RaCaScBiO6 (F-43m)

RaCaScBiO6 was derived from Ra2ScSbO6 (Fm-3m; itself a constructed crystal) by replacing 50% of the Ra by Ca in an ordered pattern, then replacing Sb by Bi.

We optimised the atoms and lattice with plane-wave HSE06 in VASP, keeping the symmetry. We then ran MVS (VASP) on the result. For comparison we relaxed it with r2SCAN (VASP) and the machine-learned potential PET-MAD-S 1.6.

Computing times, on virtual CPUs of a shared Intel Xeon server
Method | k-points | One run
HSE06 (VASP) | 3×3×3 | 7.9 min on 16 CPUs
r2SCAN (VASP) | 6×6×6 | 5.5 min on 1 CPU
MVS (VASP) | 6×6×6 | 6.8 min on 1 CPU
LAK (VASP) | 6×6×6 | 3.9 min on 2 CPUs
RS-DDH (VASP) | 3×3×3 | 7.5 min on 6 CPUs
HSE06+BSE (VASP) | 5×5×5 | 20 min on 16 CPUs
PET-MAD-S 1.6 | n/a | under 1 s on 1 CPU
One run is the wall time to compute the 10-atom cell from scratch, at fixed geometry with those k-points, plus any analysis of its bands, orbitals and charges, which differs between methods. One run of RS-DDH (VASP) leaves out the run for its permittivity. Semilocal runs correct the energies, forces and stresses of HSE06 (VASP) for a coarse k-mesh, and a single run's time leaves them out. The time of a method with +BSE in its name includes its semilocal bands and screening, but not the run whose gap it borrows.

Spin-orbit coupling is left out of the properties listed below, though the crystal holds Bi and Ra. MVS is the meta-GGA “made very simple”, a forerunner of SCAN. The HSE06 k-mesh is coarse, which can put its gap about 0.05 eV off.

data_RaCaScBiO6
_symmetry_space_group_name_H-M 'F-43m'
_symmetry_Int_Tables_number 216
_cell_length_a 8.312
_cell_length_b 8.312
_cell_length_c 8.312
_cell_angle_alpha 90
_cell_angle_beta 90
_cell_angle_gamma 90
loop_
_atom_site_label
_atom_site_fract_x
_atom_site_fract_y
_atom_site_fract_z
O1 0 0 0.2509
Sc1 0 0 0
Bi1 0 0 0.5
Ca1 0.25 0.25 0.75
Ra1 0.25 0.25 0.25

Sc has 6 O at 2.09 Å; Bi has 6 O at 2.07 Å.

Band gap (eV): HSE06 gives 3.72, r2SCAN gives 2.43, MVS gives 3.30
Formation energy (eV/atom): HSE06 gives −2.381, r2SCAN gives −2.560
Volume per atom (Å³): HSE06 gives 14.36, r2SCAN gives 14.53, PET-MAD-S 1.6 gives 14.43
Harmonic-mean electron mass (m_e): r2SCAN gives 0.529, MVS gives 0.556
Highest TO phonon at Γ (cm⁻¹): PET-MAD-S 1.6 gives 731

In HSE06 the gap is direct; the valence edge is mainly O p; the conduction edge is mainly O p and Bi s. Excitons were added by the Bethe-Salpeter equation (HSE06+BSE, in VASP), on r2SCAN bands moved rigidly to the gap of HSE06. In tests, such excitons' binding energies lay 10 to 90% above those of published calculations. The ions are held still. In a polar crystal their screening weakens the real binding, at times severalfold if it is well under 1 eV. The equation's k-mesh and limited bands can put its refractive index 5% off, or 10% near the absorption edge. HSE06's gap is often 1 to 3 eV too narrow in a wide-gap crystal, and about 1 eV in a thin film, which puts the excitons too low by as much, and an index up to 15% too high. In HSE06+BSE, the lowest direct exciton's binding energy is 0.59 eV and the mean refractive index at 589 nm is 2.19. The binding energy counts from the smallest direct gap, and that exciton is dark or weak.

At 0 K, PBEsol in the program VASP finds it unstable, with imaginary vibration at the zone centre (down to 184i cm⁻¹).